Relaxed structures: Fm-3m BaS(100) on R-3m Ba2PCl(10-14)

2 cells of BaS(100) on 1 of Ba2PCl(10-14), with [011] along [1-210]; the film is strained by +2.8% and +1.5% in the plane and −0.6% along its normal. The learned potential PET-MAD placed the film on the substrate, for up to three pairs of terminations. DFT then relaxed up to 6 Å on each side of the interface, with the rest of the substrate held and the rest of the film rigid, and the same atoms of each slab alone.

The interface (26 Ba, 7 Cl, 7 P and 12 S atoms), relaxed in r2SCAN+rVV10:
52
Lattice="4.6446 0 0 0 9.1735 0 0 0 51.84" pbc="T T F"
Ba 2.32 2.247 6.581
P 4.64 4.255 6.701
Cl 0.004 8.939 6.683
Ba 2.319 6.428 6.758
Cl 2.324 2.025 9.845
Ba 4.641 4.469 9.797
P 2.32 6.609 9.884
Ba 0 8.75 9.996
Ba 2.322 6.79 13.061
Cl 0 4.354 13.163
P 0 8.941 13.163
Ba 2.322 1.918 13.266
Ba 0 9.142 16.324
P 2.322 2.119 16.427
Cl 2.322 6.706 16.427
Ba 0 4.269 16.529
Ba 2.322 2.32 19.587
P 0 4.47 19.69
Cl 0 9.057 19.69
Ba 2.322 6.621 19.793
Ba 0.007 4.643 22.845
Cl 2.331 2.204 22.976
P 2.33 6.785 22.963
Ba 0.009 8.926 23.05
P 0.016 0.002 26.211
Cl 0.016 4.49 26.231
Ba 2.337 6.97 26.169
Ba 2.338 2.072 26.283
S 2.343 2.264 29.43
S 2.343 6.726 29.427
Ba 0.022 9.067 29.386
Ba 0.022 4.502 29.494
Ba 2.346 2.185 32.601
S 0.023 4.492 32.611
Ba 2.344 6.797 32.6
S 0.023 9.08 32.614
S 2.345 2.198 35.781
Ba 0.023 4.492 35.781
S 2.345 6.785 35.781
Ba 0.023 9.078 35.781
Ba 2.345 2.198 38.957
S 0.023 4.492 38.957
Ba 2.345 6.785 38.957
S 0.023 9.078 38.957
S 2.344 2.203 42.15
Ba 0.027 4.496 42.144
S 2.344 6.79 42.15
Ba 0.027 9.083 42.144
Ba 2.347 2.198 45.247
Ba 2.347 6.785 45.247
S 0.023 4.493 45.254
S 0.023 9.079 45.254

The strained slab of Fm-3m BaS(100) alone (12 Ba and 12 S atoms), relaxed in r2SCAN+rVV10:
24
Lattice="4.6446 0 0 0 9.1735 0 0 0 28.8" pbc="T T F"
S 2.345 2.197 6.512
Ba 0.027 4.491 6.515
S 2.348 6.787 6.512
Ba 0.025 9.076 6.512
Ba 2.346 2.196 9.623
S 0.022 4.493 9.619
Ba 2.351 6.785 9.625
S 0.026 9.081 9.62
S 2.347 2.195 12.815
Ba 0.025 4.488 12.815
S 2.347 6.782 12.815
Ba 0.025 9.075 12.815
Ba 2.347 2.195 15.991
S 0.025 4.488 15.991
Ba 2.347 6.782 15.991
S 0.025 9.075 15.991
S 2.346 2.2 19.184
Ba 0.029 4.493 19.178
S 2.346 6.787 19.184
Ba 0.029 9.08 19.178
Ba 2.349 2.195 22.281
S 0.025 4.489 22.288
Ba 2.349 6.781 22.281
S 0.025 9.076 22.288
